Relaxed structures: I4/mmm SnF4(001) on Pbam PbZrO3(001)

4 cells of SnF4(001) on 1 of PbZrO3(001), with [110] along [100]; the film is strained by +2.7% and +2.3% in the plane and −0.4% along its normal. The learned potential PET-MAD placed the film on the substrate, for up to three pairs of terminations. DFT then relaxed up to 6 Å on each side of the interface, with the rest of the substrate held and the rest of the film rigid, and the same atoms of each slab alone.

The interface (80 F, 72 O, 24 Pb, 20 Sn and 24 Zr atoms), relaxed in r2SCAN+rVV10:
220
Lattice="5.8805 0 0 0 11.8044 0 0 0 57.6" pbc="T T F"
Pb 0.816 1.592 6.716
Pb 3.759 4.315 6.715
O 4.185 7.847 7.02
O 1.24 9.854 7.019
Pb 1.85 7.668 7.058
Pb 4.792 10.034 7.052
O 4.606 2.264 7.182
O 1.671 3.641 7.181
O 0.28 0.316 8.609
O 3.228 5.578 8.614
O 3.192 11.617 8.847
O 0.258 6.092 8.85
Zr 4.489 7.271 8.985
Zr 1.544 10.436 8.984
Zr 4.364 1.495 9.119
Zr 1.427 4.406 9.118
O 2.529 8.52 9.124
O 5.467 9.186 9.123
O 2.973 2.888 9.626
O 0.034 3.013 9.623
O 4.12 7.146 11.049
O 1.182 10.557 11.048
O 4.71 1.018 11.128
Pb 1.242 1.543 11.106
Pb 4.179 4.365 11.106
O 1.774 4.884 11.129
Pb 1.685 7.46 11.117
Pb 4.629 10.252 11.119
O 0.182 2.816 12.89
O 3.122 3.086 12.89
O 2.759 8.718 12.89
O 5.699 8.989 12.89
Zr 4.36 1.469 13.155
Zr 1.42 4.433 13.155
Zr 4.46 7.371 13.155
Zr 1.52 10.335 13.155
O 2.94 0 13.336
O 0 5.902 13.336
O 0 0 13.543
O 2.94 5.902 13.543
Pb 1.189 1.45 15.201
O 4.562 1.858 15.201
O 1.622 4.045 15.201
Pb 4.129 4.452 15.201
Pb 1.752 7.352 15.201
O 4.259 7.76 15.201
O 1.319 9.947 15.201
Pb 4.692 10.354 15.201
O 0 0 16.858
O 2.94 5.902 16.858
O 2.94 0 17.066
O 0 5.902 17.066
Zr 4.36 1.469 17.246
Zr 1.42 4.433 17.246
Zr 4.46 7.371 17.246
Zr 1.52 10.335 17.246
O 0.182 2.816 17.511
O 3.122 3.086 17.511
O 2.759 8.718 17.511
O 5.699 8.989 17.511
O 4.705 1.11 19.297
Pb 1.231 1.52 19.297
Pb 4.172 4.382 19.297
O 1.764 4.792 19.297
O 4.116 7.013 19.297
Pb 1.709 7.422 19.297
Pb 4.649 10.284 19.297
O 1.176 10.694 19.297
O 0.182 2.816 21.083
O 3.122 3.086 21.083
O 2.759 8.718 21.083
O 5.699 8.989 21.083
Zr 4.36 1.469 21.348
Zr 1.42 4.433 21.348
Zr 4.46 7.371 21.348
Zr 1.52 10.335 21.348
O 2.94 0 21.529
O 0 5.902 21.529
O 0 0 21.736
O 2.94 5.902 21.736
Pb 1.189 1.45 23.394
O 4.562 1.858 23.394
O 1.622 4.045 23.394
Pb 4.129 4.452 23.394
Pb 1.752 7.352 23.394
O 4.259 7.76 23.394
O 1.319 9.947 23.394
Pb 4.692 10.354 23.394
O 0 0 25.051
O 2.94 5.902 25.051
O 2.941 0.003 25.166
O 0 5.901 25.161
Zr 1.519 10.341 25.45
Zr 4.364 1.468 25.451
Zr 1.423 4.438 25.451
Zr 4.458 7.366 25.45
O 0.176 2.822 25.709
O 3.114 3.08 25.713
O 2.776 8.732 25.714
O 5.715 8.979 25.713
O 4.604 1.126 27.488
O 1.656 4.775 27.487
O 4.247 7.04 27.488
O 1.294 10.681 27.487
Pb 1.302 1.612 27.649
Pb 4.566 10.192 27.638
Pb 4.241 4.301 27.663
Pb 1.619 7.515 27.657
O 0.054 2.948 29.199
O 2.995 2.962 29.201
O 2.875 8.815 29.207
O 5.818 8.898 29.2
Zr 4.41 1.383 29.473
Zr 1.467 4.522 29.473
Zr 4.421 7.292 29.472
Zr 1.48 10.427 29.471
O 0.044 5.942 29.611
O 2.98 11.777 29.607
O 0.041 0.037 29.733
O 2.986 5.869 29.712
F 4.407 1.691 31.746
F 1.472 4.257 31.749
F 4.439 7.585 31.748
F 1.506 10.149 31.748
F 0.025 0.026 33.492
F 2.963 0.024 33.496
F 0.024 5.927 33.496
F 2.964 5.926 33.495
F 0.022 2.974 33.63
F 2.964 2.979 33.632
F 0.025 8.877 33.632
F 2.966 8.877 33.635
Sn 4.434 1.502 33.677
Sn 1.494 4.449 33.68
Sn 4.434 7.404 33.679
Sn 1.494 10.35 33.677
F 1.499 1.506 35.549
F 4.439 4.454 35.549
F 1.499 7.409 35.55
F 4.439 10.359 35.55
F 4.437 1.456 35.572
F 1.496 4.502 35.574
F 4.438 7.358 35.574
F 1.496 10.404 35.572
F 0.028 0.029 37.446
F 2.968 0.029 37.446
Sn 1.498 1.505 37.446
F 0.028 2.98 37.446
F 2.968 2.98 37.446
Sn 4.439 4.456 37.446
F 0.028 5.931 37.446
F 2.968 5.931 37.446
Sn 1.498 7.407 37.446
F 0.028 8.882 37.446
F 2.968 8.882 37.446
Sn 4.439 10.358 37.446
F 1.498 1.505 39.338
F 4.439 1.505 39.341
F 1.498 4.456 39.341
F 4.439 4.456 39.338
F 1.498 7.407 39.338
F 4.439 7.407 39.341
F 1.498 10.358 39.341
F 4.439 10.358 39.338
F 0.028 0.029 41.234
F 2.968 0.029 41.234
Sn 4.439 1.505 41.234
F 0.028 2.98 41.234
F 2.968 2.98 41.234
Sn 1.498 4.456 41.234
F 0.028 5.931 41.234
F 2.968 5.931 41.234
Sn 4.439 7.407 41.234
F 0.028 8.882 41.234
F 2.968 8.882 41.234
Sn 1.498 10.358 41.234
F 1.498 1.505 43.129
F 4.439 1.505 43.126
F 1.498 4.456 43.126
F 4.439 4.456 43.129
F 1.498 7.407 43.129
F 4.439 7.407 43.126
F 1.498 10.358 43.126
F 4.439 10.358 43.129
F 0.028 0.029 45.022
F 2.968 0.029 45.022
Sn 1.498 1.505 45.022
F 0.028 2.98 45.022
F 2.968 2.98 45.022
Sn 4.439 4.456 45.022
F 0.028 5.931 45.022
F 2.968 5.931 45.022
Sn 1.498 7.407 45.022
F 0.028 8.882 45.022
F 2.968 8.882 45.022
Sn 4.439 10.358 45.022
F 1.492 1.506 46.907
F 4.432 4.457 46.907
F 1.492 7.409 46.907
F 4.432 10.36 46.907
F 4.437 1.498 47.053
F 1.497 4.449 47.053
F 4.437 7.4 47.053
F 1.497 10.351 47.053
F 0.033 0.026 48.947
F 2.97 0.024 48.948
Sn 4.442 1.497 48.938
F 0.03 2.975 48.948
F 2.973 2.977 48.947
Sn 1.502 4.448 48.938
F 0.033 5.928 48.947
F 2.97 5.926 48.948
Sn 4.442 7.399 48.938
F 0.03 8.877 48.948
F 2.973 8.879 48.947
Sn 1.502 10.35 48.938
F 4.437 1.496 50.812
F 1.497 4.447 50.812
F 4.437 7.398 50.812
F 1.497 10.349 50.812

The strained slab of I4/mmm SnF4(001) alone (80 F and 20 Sn atoms), relaxed in r2SCAN+rVV10:
100
Lattice="5.8805 0 0 0 11.8044 0 0 0 33.6" pbc="T T F"
F 4.451 1.529 7.268
F 1.51 4.481 7.27
F 4.45 7.431 7.268
F 1.51 10.383 7.27
F 0.043 0.054 9.121
F 2.983 0.051 9.12
Sn 4.452 1.528 9.135
F 0.042 3.003 9.121
F 2.983 3.005 9.121
Sn 1.512 4.479 9.137
F 0.042 5.955 9.121
F 2.982 5.954 9.119
Sn 4.452 7.43 9.135
F 0.043 8.905 9.12
F 2.983 8.907 9.121
Sn 1.512 10.381 9.137
F 4.453 1.529 11.018
F 1.51 4.481 11.02
F 4.45 7.432 11.018
F 1.511 10.383 11.02
F 1.511 1.532 11.128
F 4.452 4.482 11.128
F 1.512 7.435 11.128
F 4.452 10.385 11.128
F 0.043 0.055 13.011
F 2.983 0.055 13.011
Sn 1.513 1.53 13.011
F 0.043 3.006 13.011
F 2.983 3.006 13.011
Sn 4.453 4.481 13.011
F 0.043 5.957 13.011
F 2.983 5.957 13.011
Sn 1.513 7.432 13.011
F 0.043 8.908 13.011
F 2.983 8.908 13.011
Sn 4.453 10.383 13.011
F 1.513 1.53 14.904
F 4.453 1.53 14.907
F 1.513 4.481 14.907
F 4.453 4.481 14.904
F 1.513 7.432 14.904
F 4.453 7.432 14.907
F 1.513 10.383 14.907
F 4.453 10.383 14.904
F 0.043 0.055 16.799
F 2.983 0.055 16.799
Sn 4.453 1.53 16.799
F 0.043 3.006 16.799
F 2.983 3.006 16.799
Sn 1.513 4.481 16.799
F 0.043 5.957 16.799
F 2.983 5.957 16.799
Sn 4.453 7.432 16.799
F 0.043 8.908 16.799
F 2.983 8.908 16.799
Sn 1.513 10.383 16.799
F 1.513 1.53 18.695
F 4.453 1.53 18.692
F 1.513 4.481 18.692
F 4.453 4.481 18.695
F 1.513 7.432 18.695
F 4.453 7.432 18.692
F 1.513 10.383 18.692
F 4.453 10.383 18.695
F 0.043 0.055 20.587
F 2.983 0.055 20.587
Sn 1.513 1.53 20.587
F 0.043 3.006 20.587
F 2.983 3.006 20.587
Sn 4.453 4.481 20.587
F 0.043 5.957 20.587
F 2.983 5.957 20.587
Sn 1.513 7.432 20.587
F 0.043 8.908 20.587
F 2.983 8.908 20.587
Sn 4.453 10.383 20.587
F 1.507 1.532 22.473
F 4.447 4.483 22.473
F 1.507 7.434 22.473
F 4.447 10.385 22.473
F 4.452 1.523 22.619
F 1.511 4.474 22.619
F 4.452 7.425 22.619
F 1.511 10.377 22.619
F 2.985 0.049 24.514
F 0.048 0.052 24.513
Sn 4.457 1.522 24.503
F 0.045 3.001 24.514
F 2.988 3.003 24.513
Sn 1.516 4.473 24.503
F 0.048 5.954 24.513
F 2.985 5.952 24.514
Sn 4.457 7.424 24.503
F 0.045 8.903 24.514
F 2.988 8.905 24.513
Sn 1.516 10.375 24.503
F 4.452 1.521 26.377
F 1.511 4.472 26.377
F 4.452 7.423 26.377
F 1.511 10.374 26.377

The interface (80 F, 72 O, 24 Pb, 20 Sn and 24 Zr atoms), relaxed in r2SCAN+rVV10:
220
Lattice="5.8805 0 0 0 11.8044 0 0 0 57.6" pbc="T T F"
Pb 1.123 1.361 6.83
Pb 4.069 4.543 6.838
Pb 1.805 7.257 6.845
Pb 4.75 10.448 6.844
O 4.814 0.945 6.968
O 1.878 4.953 6.969
O 3.997 6.843 6.971
O 1.06 10.867 6.97
O 0.334 2.697 8.65
O 3.272 3.201 8.648
O 2.614 8.608 8.65
O 5.556 9.095 8.644
Zr 4.384 1.483 8.935
Zr 1.443 4.419 8.935
Zr 4.435 7.383 8.934
Zr 1.496 10.324 8.935
O 5.875 5.896 9.003
O 2.944 11.802 9.005
O 2.935 5.903 9.473
O 5.878 11.8 9.474
Pb 1.174 1.439 11.009
O 4.551 1.85 10.998
O 1.608 4.05 10.998
Pb 4.113 4.468 11.01
Pb 1.763 7.347 11.012
O 4.275 7.749 10.997
O 1.337 9.956 10.998
Pb 4.701 10.369 11.012
O 0 0 12.662
O 2.94 5.902 12.662
O 2.94 0 12.869
O 0 5.902 12.869
Zr 4.36 1.469 13.049
Zr 1.42 4.433 13.049
Zr 4.46 7.371 13.049
Zr 1.52 10.335 13.049
O 0.182 2.816 13.314
O 3.122 3.086 13.314
O 2.759 8.718 13.314
O 5.699 8.989 13.314
O 4.705 1.11 15.1
Pb 1.231 1.52 15.1
Pb 4.172 4.382 15.1
O 1.764 4.792 15.1
O 4.116 7.013 15.1
Pb 1.709 7.422 15.1
Pb 4.649 10.284 15.1
O 1.176 10.694 15.1
O 0.182 2.816 16.886
O 3.122 3.086 16.886
O 2.759 8.718 16.886
O 5.699 8.989 16.886
Zr 4.36 1.469 17.151
Zr 1.42 4.433 17.151
Zr 4.46 7.371 17.151
Zr 1.52 10.335 17.151
O 2.94 0 17.332
O 0 5.902 17.332
O 0 0 17.539
O 2.94 5.902 17.539
Pb 1.189 1.45 19.197
O 4.562 1.858 19.197
O 1.622 4.045 19.197
Pb 4.129 4.452 19.197
Pb 1.752 7.352 19.197
O 4.259 7.76 19.197
O 1.319 9.947 19.197
Pb 4.692 10.354 19.197
O 0 0 20.854
O 2.94 5.902 20.854
O 2.94 0 21.062
O 0 5.902 21.062
Zr 4.36 1.469 21.242
Zr 1.42 4.433 21.242
Zr 4.46 7.371 21.242
Zr 1.52 10.335 21.242
O 0.182 2.816 21.507
O 3.122 3.086 21.507
O 2.759 8.718 21.507
O 5.699 8.989 21.507
O 4.705 1.11 23.293
Pb 1.231 1.52 23.293
Pb 4.172 4.382 23.293
O 1.764 4.792 23.293
O 4.116 7.013 23.293
Pb 1.709 7.422 23.293
Pb 4.649 10.284 23.293
O 1.176 10.694 23.293
O 0.164 2.836 25.007
O 3.104 3.067 25.008
O 2.791 8.747 24.996
O 5.731 8.96 24.997
Zr 4.373 1.469 25.347
Zr 1.433 4.434 25.347
Zr 4.442 7.383 25.349
Zr 1.502 10.325 25.349
O 2.932 0.008 25.476
O 5.871 5.894 25.477
O 0.008 0.008 25.756
O 2.947 5.896 25.756
O 4.466 1.829 27.385
O 1.525 4.075 27.385
O 4.383 7.713 27.387
O 1.448 9.996 27.387
Pb 1.27 1.348 27.514
Pb 4.212 4.557 27.514
Pb 1.642 7.269 27.608
Pb 4.581 10.44 27.61
O 0.023 0.015 29.053
O 2.962 5.89 29.053
O 0.036 5.935 29.173
O 2.979 11.773 29.174
Zr 4.356 1.578 29.37
Zr 1.415 4.327 29.369
Zr 4.47 7.456 29.369
Zr 1.53 10.253 29.369
O 2.816 8.709 29.531
O 5.756 9 29.527
O 0.076 2.86 29.568
O 3.016 3.044 29.568
F 4.423 1.298 31.647
F 1.484 4.617 31.646
F 4.428 7.224 31.649
F 1.488 10.496 31.648
F 0.015 2.96 33.4
F 2.957 2.959 33.399
F 0.016 8.861 33.407
F 2.958 8.864 33.404
F 0.018 0.009 33.527
F 2.954 0.008 33.524
F 0.016 5.912 33.528
F 2.957 5.911 33.522
Sn 4.427 1.482 33.578
Sn 1.486 4.437 33.577
Sn 4.426 7.384 33.583
Sn 1.486 10.339 33.584
F 1.487 1.486 35.45
F 4.427 4.437 35.45
F 1.487 7.386 35.45
F 4.429 10.339 35.45
F 4.427 1.528 35.472
F 1.487 4.392 35.472
F 4.428 7.428 35.478
F 1.486 10.296 35.478
F 0.017 0.01 37.346
F 2.957 0.01 37.346
Sn 1.487 1.485 37.346
F 0.017 2.961 37.346
F 2.957 2.961 37.346
Sn 4.427 4.436 37.346
F 0.017 5.912 37.346
F 2.957 5.912 37.346
Sn 1.487 7.387 37.346
F 0.017 8.863 37.346
F 2.957 8.863 37.346
Sn 4.427 10.338 37.346
F 1.487 1.485 39.239
F 4.427 1.485 39.242
F 1.487 4.436 39.242
F 4.427 4.436 39.239
F 1.487 7.387 39.239
F 4.427 7.387 39.242
F 1.487 10.338 39.242
F 4.427 10.338 39.239
F 0.017 0.01 41.134
F 2.957 0.01 41.134
Sn 4.427 1.485 41.134
F 0.017 2.961 41.134
F 2.957 2.961 41.134
Sn 1.487 4.436 41.134
F 0.017 5.912 41.134
F 2.957 5.912 41.134
Sn 4.427 7.387 41.134
F 0.017 8.863 41.134
F 2.957 8.863 41.134
Sn 1.487 10.338 41.134
F 1.487 1.485 43.029
F 4.427 1.485 43.027
F 1.487 4.436 43.027
F 4.427 4.436 43.029
F 1.487 7.387 43.029
F 4.427 7.387 43.027
F 1.487 10.338 43.027
F 4.427 10.338 43.029
F 0.017 0.01 44.922
F 2.957 0.01 44.922
Sn 1.487 1.485 44.922
F 0.017 2.961 44.922
F 2.957 2.961 44.922
Sn 4.427 4.436 44.922
F 0.017 5.912 44.922
F 2.957 5.912 44.922
Sn 1.487 7.387 44.922
F 0.017 8.863 44.922
F 2.957 8.863 44.922
Sn 4.427 10.338 44.922
F 1.481 1.487 46.807
F 4.421 4.438 46.807
F 1.481 7.389 46.807
F 4.421 10.34 46.807
F 4.426 1.478 46.954
F 1.485 4.429 46.954
F 4.426 7.38 46.954
F 1.485 10.332 46.954
F 0.022 0.007 48.848
F 2.959 0.004 48.849
Sn 4.431 1.477 48.838
F 0.019 2.956 48.849
F 2.962 2.958 48.848
Sn 1.49 4.428 48.838
F 0.022 5.909 48.848
F 2.959 5.907 48.849
Sn 4.431 7.379 48.838
F 0.019 8.858 48.849
F 2.962 8.86 48.848
Sn 1.49 10.331 48.838
F 4.426 1.476 50.712
F 1.485 4.427 50.712
F 4.426 7.378 50.712
F 1.485 10.33 50.712

The interface (80 F, 72 O, 24 Pb, 20 Sn and 24 Zr atoms), relaxed in r2SCAN+rVV10:
220
Lattice="5.8805 0 0 0 11.8044 0 0 0 57.6" pbc="T T F"
O 0.055 2.835 6.666
O 2.994 3.064 6.668
O 2.888 8.742 6.664
O 5.832 8.959 6.654
O 2.938 0.002 6.941
O 5.872 5.895 6.946
Zr 4.312 1.585 6.968
Zr 1.372 4.317 6.97
Zr 4.505 7.492 6.968
Zr 1.564 10.216 6.971
O 2.937 5.903 7.251
O 0.001 11.802 7.251
Pb 1.255 1.322 8.766
Pb 4.201 4.589 8.763
Pb 1.68 7.224 8.775
Pb 4.617 10.495 8.782
O 4.401 1.775 8.908
O 1.453 4.12 8.909
O 4.426 7.681 8.908
O 1.484 10.019 8.91
O 0.002 0 10.505
O 2.937 5.905 10.502
O 5.878 5.901 10.844
O 2.945 11.802 10.841
Zr 4.368 1.481 10.984
Zr 1.427 4.426 10.983
Zr 4.452 7.381 10.983
Zr 1.513 10.328 10.984
O 0.182 2.816 11.241
O 3.122 3.086 11.241
O 2.759 8.718 11.241
O 5.699 8.989 11.241
O 4.705 1.11 13.027
Pb 1.231 1.52 13.027
Pb 4.172 4.382 13.027
O 1.764 4.792 13.027
O 4.116 7.013 13.027
Pb 1.709 7.422 13.027
Pb 4.649 10.284 13.027
O 1.176 10.694 13.027
O 0.182 2.816 14.813
O 3.122 3.086 14.813
O 2.759 8.718 14.813
O 5.699 8.989 14.813
Zr 4.36 1.469 15.078
Zr 1.42 4.433 15.078
Zr 4.46 7.371 15.078
Zr 1.52 10.335 15.078
O 2.94 0 15.258
O 0 5.902 15.258
O 0 0 15.465
O 2.94 5.902 15.465
Pb 1.189 1.45 17.123
O 4.562 1.858 17.123
O 1.622 4.045 17.123
Pb 4.129 4.452 17.123
Pb 1.752 7.352 17.123
O 4.259 7.76 17.123
O 1.319 9.947 17.123
Pb 4.692 10.354 17.123
O 0 0 18.781
O 2.94 5.902 18.781
O 2.94 0 18.988
O 0 5.902 18.988
Zr 4.36 1.469 19.168
Zr 1.42 4.433 19.168
Zr 4.46 7.371 19.168
Zr 1.52 10.335 19.168
O 0.182 2.816 19.434
O 3.122 3.086 19.434
O 2.759 8.718 19.434
O 5.699 8.989 19.434
O 4.705 1.11 21.22
Pb 1.231 1.52 21.22
Pb 4.172 4.382 21.22
O 1.764 4.792 21.22
O 4.116 7.013 21.22
Pb 1.709 7.422 21.22
Pb 4.649 10.284 21.22
O 1.176 10.694 21.22
O 0.182 2.816 23.006
O 3.122 3.086 23.006
O 2.759 8.718 23.006
O 5.699 8.989 23.006
Zr 4.36 1.469 23.271
Zr 1.42 4.433 23.271
Zr 4.46 7.371 23.271
Zr 1.52 10.335 23.271
O 2.94 0 23.451
O 0 5.902 23.451
O 0 0 23.658
O 2.94 5.902 23.658
Pb 1.169 1.445 25.33
O 4.565 1.856 25.319
O 1.629 4.032 25.31
Pb 4.111 4.45 25.328
Pb 1.771 7.355 25.328
O 4.252 7.772 25.31
O 1.318 9.949 25.319
Pb 4.713 10.361 25.331
O 2.941 5.902 26.84
O 0.002 0 26.859
O 2.943 0 27.301
O 0 5.902 27.252
Zr 4.386 1.485 27.4
Zr 1.44 4.421 27.379
Zr 4.443 7.385 27.378
Zr 1.497 10.32 27.399
O 0.343 2.693 27.637
O 3.282 3.214 27.64
O 2.601 8.591 27.64
O 5.542 9.112 27.636
O 4.825 0.945 29.338
O 1.861 4.972 29.315
O 4.023 6.835 29.314
O 1.058 10.862 29.337
Pb 1.142 1.356 29.5
Pb 4.056 4.553 29.51
Pb 1.829 7.254 29.512
Pb 4.742 10.451 29.5
F 2.95 0.022 31.851
F 0.026 2.962 31.85
F 2.952 5.923 31.882
F 0 8.89 31.855
Sn 2.953 0.024 33.74
F 1.482 1.499 33.661
F 4.423 1.502 33.671
Sn 0.014 2.974 33.745
F 1.484 4.453 33.684
F 4.424 4.452 33.667
F 1.485 7.404 33.668
F 4.422 7.401 33.693
Sn 0.012 8.88 33.75
F 1.484 10.349 33.674
F 4.425 10.355 33.669
Sn 2.953 5.927 33.78
F 0.016 0.029 35.639
F 2.954 0.027 35.623
F 0.013 2.976 35.627
F 2.955 2.981 35.639
F 0.013 5.928 35.638
F 0.013 8.88 35.633
F 2.959 8.878 35.639
F 2.958 5.928 35.662
Sn 0.015 0.028 37.535
F 1.486 1.503 37.535
F 4.426 1.503 37.535
Sn 2.956 2.979 37.535
F 1.486 4.454 37.535
F 4.426 4.454 37.535
Sn 0.015 5.93 37.535
F 1.486 7.405 37.535
F 4.426 7.405 37.535
Sn 2.956 8.881 37.535
F 1.486 10.357 37.535
F 4.426 10.357 37.535
F 0.015 0.028 39.427
F 2.956 0.028 39.43
F 0.015 2.979 39.43
F 2.956 2.979 39.427
F 0.015 5.93 39.427
F 2.956 5.93 39.43
F 0.015 8.881 39.43
F 2.956 8.881 39.427
Sn 2.956 0.028 41.323
F 1.486 1.503 41.323
F 4.426 1.503 41.323
Sn 0.015 2.979 41.323
F 1.486 4.454 41.323
F 4.426 4.454 41.323
Sn 2.956 5.93 41.323
F 1.486 7.405 41.323
F 4.426 7.405 41.323
Sn 0.015 8.881 41.323
F 1.486 10.357 41.323
F 4.426 10.357 41.323
F 0.015 0.028 43.218
F 2.956 0.028 43.215
F 0.015 2.979 43.215
F 2.956 2.979 43.218
F 0.015 5.93 43.218
F 2.956 5.93 43.215
F 0.015 8.881 43.215
F 2.956 8.881 43.218
Sn 0.015 0.028 45.111
F 1.486 1.503 45.111
F 4.426 1.503 45.111
Sn 2.956 2.979 45.111
F 1.486 4.454 45.111
F 4.426 4.454 45.111
Sn 0.015 5.93 45.111
F 1.486 7.405 45.111
F 4.426 7.405 45.111
Sn 2.956 8.881 45.111
F 1.486 10.357 45.111
F 4.426 10.357 45.111
F 0.009 0.029 46.996
F 2.95 2.981 46.996
F 0.009 5.932 46.996
F 2.95 8.883 46.996
F 2.954 0.021 47.142
F 0.014 2.972 47.142
F 2.954 5.923 47.142
F 0.014 8.874 47.142
Sn 2.959 0.02 49.027
F 1.49 1.5 49.036
F 4.428 1.498 49.037
Sn 0.019 2.971 49.027
F 1.488 4.449 49.037
F 4.431 4.451 49.036
Sn 2.959 5.922 49.027
F 1.49 7.402 49.036
F 4.428 7.4 49.037
Sn 0.019 8.873 49.027
F 1.488 10.351 49.037
F 4.431 10.354 49.036
F 2.954 0.019 50.901
F 0.014 2.97 50.901
F 2.954 5.921 50.901
F 0.014 8.872 50.901
